Relaxed crystal structures

Ag3NbO4 (P2/c), relaxed in r2SCAN:
{"group": "P2/c", "cell": {"a": 5.691, "b": 7.533, "c": 5.227, "beta": 97.97}, "sites": [["Nb", "2e", 0, 0.1147, 0.25], ["Ag", "2e", 0, 0.5961, 0.25], ["Ag", "2f", 0.5, 0.7909, 0.25], ["Ag", "2f", 0.5, 0.3928, 0.25], ["O", "4g", 0.1964, 0.0699, -0.027], ["O", "4g", 0.2003, 0.3056, 0.4223]]}

Ag3NbO4 (P2/c), relaxed in r2SCAN:
{"group": "P2/c", "cell": {"a": 7.085, "b": 7.193, "c": 5.28, "beta": 115.7}, "sites": [["Nb", "2e", 0, 0.1362, 0.25], ["Ag", "2e", 0, 0.6106, 0.25], ["Ag", "2f", 0.5, 0.0941, 0.25], ["Ag", "2f", 0.5, 0.671, 0.25], ["O", "4g", 0.1691, 0.0774, 0.0418], ["O", "4g", 0.1894, 0.3183, 0.481]]}

RhNbO4 (Cmm2), relaxed in r2SCAN:
{"group": "Cmm2", "cell": {"a": 6.623, "b": 6.671, "c": 9.12}, "sites": [["Nb", "2a", 0, 0, 0.008], ["Rh", "2a", 0, 0, 0.326], ["Rh", "2a", 0, 0, 0.6617], ["Rh", "2b", 0, 0.5, 0.1654], ["Nb", "2b", 0, 0.5, 0.4779], ["Nb", "2b", 0, 0.5, 0.823], ["O", "4e", 0, 0.3036, 0.9931], ["O", "4d", 0.2035, 0, 0.1561], ["O", "4e", 0, 0.2957, 0.3335], ["O", "4d", 0.199, 0, 0.4957], ["O", "4e", 0, 0.3059, 0.6657], ["O", "4d", 0.1967, 0, 0.8359]]}

RhNbO4 (Cmm2), relaxed in r2SCAN:
{"group": "Cmm2", "cell": {"a": 6.63, "b": 6.454, "c": 3.141}, "sites": [["Nb", "2a", 0, 0, 0.05], ["Rh", "2b", 0, 0.5, 0.4878], ["O", "4e", 0, 0.3019, -0.0222], ["O", "4d", 0.1948, 0, 0.4907]]}

RhNbO4 (Cmmm), relaxed in r2SCAN:
{"group": "Cmmm", "cell": {"a": 6.674, "b": 6.684, "c": 9.073}, "sites": [["Nb", "2a", 0, 0, 0], ["Rh", "4k", 0, 0, 0.3355], ["Nb", "4l", 0, 0.5, 0.1838], ["Rh", "2c", 0.5, 0, 0.5], ["O", "4i", 0, 0.3036, 0], ["O", "8o", 0.2024, 0, 0.1578], ["O", "8n", 0, 0.2964, 0.3273], ["O", "4h", 0.1933, 0, 0.5]]}
